Relaxed structures: P63mc PbI2(0001) [4H polytype] on P63/mmc WSe2(0001)

4 cells of PbI2(0001) on 7 of WSe2(0001), with [2-1-10] along [5-4-10]; the film is strained by −4.5% and −4.5% in the plane and +4.3% along its normal. The learned potential PET-MAD placed the film on the substrate, for up to three pairs of terminations. DFT then relaxed up to 6 Å on each side of the interface, with the rest of the substrate held and the rest of the film rigid, and the same atoms of each slab alone.

The interface (32 I, 16 Pb, 56 Se and 28 W atoms), relaxed in r2SCAN+rVV10:
132
Lattice="-1.6497 8.5719 0 -6.5986 -5.7146 0 0 0 67.2" pbc="T T F"
Se -6.592 -1.912 7.207
Se -3.293 -1.912 7.207
Se -4.942 0.946 7.207
Se -1.643 0.946 7.207
Se -6.592 3.803 7.207
Se -3.293 3.803 7.207
Se -1.643 6.66 7.207
W -6.595 -3.817 8.87
W -4.945 -0.959 8.87
W -1.646 -0.959 8.87
W -6.595 1.898 8.87
W -3.296 1.898 8.87
W -4.945 4.755 8.87
W -1.646 4.755 8.87
Se -6.595 -1.912 10.531
Se -3.296 -1.912 10.531
Se -4.945 0.945 10.531
Se -1.646 0.945 10.531
Se -6.595 3.803 10.531
Se -3.296 3.803 10.531
Se -1.646 6.66 10.531
Se -6.599 -3.81 13.847
Se -4.949 -0.952 13.847
Se -1.65 -0.952 13.847
Se -6.599 1.905 13.847
Se -3.299 1.905 13.847
Se -4.949 4.762 13.847
Se -1.65 4.762 13.847
W -6.599 -1.905 15.513
W -3.299 -1.905 15.513
W -4.949 0.952 15.513
W -1.65 0.952 15.513
W -6.599 3.81 15.513
W -3.299 3.81 15.513
W -1.65 6.667 15.513
Se -6.599 -3.81 17.179
Se -4.949 -0.952 17.179
Se -1.65 -0.952 17.179
Se -6.599 1.905 17.179
Se -3.299 1.905 17.179
Se -4.949 4.762 17.179
Se -1.65 4.762 17.179
Se -6.599 -1.905 20.389
Se -3.299 -1.905 20.389
Se -4.949 0.952 20.389
Se -1.65 0.952 20.389
Se -6.599 3.81 20.389
Se -3.299 3.81 20.389
Se -1.65 6.667 20.389
W -6.599 -3.81 22.055
W -4.949 -0.952 22.055
W -1.65 -0.952 22.055
W -6.599 1.905 22.055
W -3.299 1.905 22.055
W -4.949 4.762 22.055
W -1.65 4.762 22.055
Se -6.599 -1.905 23.721
Se -3.299 -1.905 23.721
Se -4.949 0.952 23.721
Se -1.65 0.952 23.721
Se -6.599 3.81 23.721
Se -3.299 3.81 23.721
Se -1.65 6.667 23.721
Se -6.616 -3.797 27.012
Se -4.966 -0.94 27.014
Se -1.67 -0.941 27.012
Se -6.615 1.916 27.013
Se -3.316 1.912 27.009
Se -4.971 4.775 27.009
Se -1.665 4.777 27.007
W -6.616 -1.892 28.678
W -3.319 -1.895 28.68
W -4.966 0.962 28.68
W -1.665 0.962 28.677
W -6.619 3.819 28.678
W -3.318 3.82 28.667
W -1.669 6.681 28.677
Se -6.616 -3.793 30.346
Se -1.67 -0.942 30.347
Se -6.616 1.915 30.348
Se -3.31 1.921 30.335
Se -4.965 4.766 30.336
Se -1.675 4.776 30.331
Se -4.968 -0.94 30.352
I -3.441 -2.681 33.97
I -0.144 0.148 33.955
I -4.302 1.578 33.977
I -0.95 4.419 33.988
Pb -5.91 -3.191 35.966
Pb -2.62 -0.315 35.955
Pb -6.754 1.104 35.969
Pb -3.449 3.964 35.961
I -5.094 -0.801 37.947
I -1.794 2.068 37.95
I -5.91 3.473 37.961
I -2.638 6.344 37.952
I -3.448 -2.7 41.317
I -0.148 0.158 41.317
I -4.273 1.586 41.317
I -0.973 4.444 41.317
Pb -5.098 -0.793 43.309
Pb -1.799 2.065 43.309
Pb -5.923 3.493 43.309
Pb -2.623 6.351 43.309
I -5.923 -3.174 45.304
I -2.623 -0.316 45.304
I -6.748 1.112 45.304
I -3.448 3.97 45.304
I -3.455 -2.693 48.686
I -0.156 0.164 48.686
I -4.28 1.593 48.686
I -0.981 4.45 48.686
Pb -5.93 -3.166 50.679
Pb -2.63 -0.309 50.679
Pb -6.755 1.12 50.679
Pb -3.455 3.977 50.679
I -5.105 -0.786 52.672
I -1.806 2.071 52.672
I -5.93 3.5 52.672
I -2.631 6.357 52.672
I -3.461 -2.697 56.031
I -0.162 0.161 56.031
I -4.286 1.589 56.031
I -0.987 4.447 56.031
Pb -5.104 -0.788 58.016
Pb -1.805 2.07 58.016
Pb -5.929 3.498 58.016
Pb -2.629 6.356 58.016
I -5.928 -3.17 60.007
I -2.629 -0.313 60.007
I -6.753 1.116 60.007
I -3.454 3.973 60.007

The strained slab of P63mc PbI2(0001) [4H polytype] alone (32 I and 16 Pb atoms), relaxed in r2SCAN+rVV10:
48
Lattice="-1.6497 8.5719 0 -6.5986 -5.7146 0 0 0 40.32" pbc="T T F"
I -3.451 -2.705 7.147
I -0.152 0.153 7.145
I -4.277 1.583 7.145
I -0.977 4.439 7.144
Pb -5.925 -3.178 9.14
Pb -2.623 -0.322 9.14
Pb -6.751 1.108 9.14
Pb -3.449 3.964 9.141
I -5.101 -0.797 11.129
I -1.802 2.058 11.13
I -5.926 3.488 11.129
I -2.628 6.344 11.131
I -3.454 -2.701 14.485
I -0.154 0.156 14.485
I -4.278 1.585 14.485
I -0.979 4.442 14.485
Pb -5.104 -0.794 16.477
Pb -1.804 2.063 16.477
Pb -5.928 3.492 16.477
Pb -2.629 6.349 16.477
I -5.928 -3.175 18.472
I -2.629 -0.318 18.472
I -6.753 1.111 18.472
I -3.454 3.968 18.472
I -3.461 -2.695 21.855
I -0.162 0.163 21.855
I -4.286 1.591 21.855
I -0.987 4.449 21.855
Pb -5.936 -3.168 23.847
Pb -2.636 -0.31 23.847
Pb -6.761 1.118 23.847
Pb -3.461 3.975 23.847
I -5.111 -0.787 25.84
I -1.812 2.07 25.84
I -5.936 3.499 25.84
I -2.637 6.356 25.84
I -3.467 -2.698 29.199
I -0.168 0.159 29.199
I -4.292 1.588 29.199
I -0.992 4.445 29.199
Pb -5.11 -0.789 31.184
Pb -1.81 2.068 31.184
Pb -5.935 3.497 31.184
Pb -2.635 6.354 31.184
I -5.934 -3.171 33.176
I -2.635 -0.314 33.176
I -6.759 1.114 33.176
I -3.459 3.972 33.176
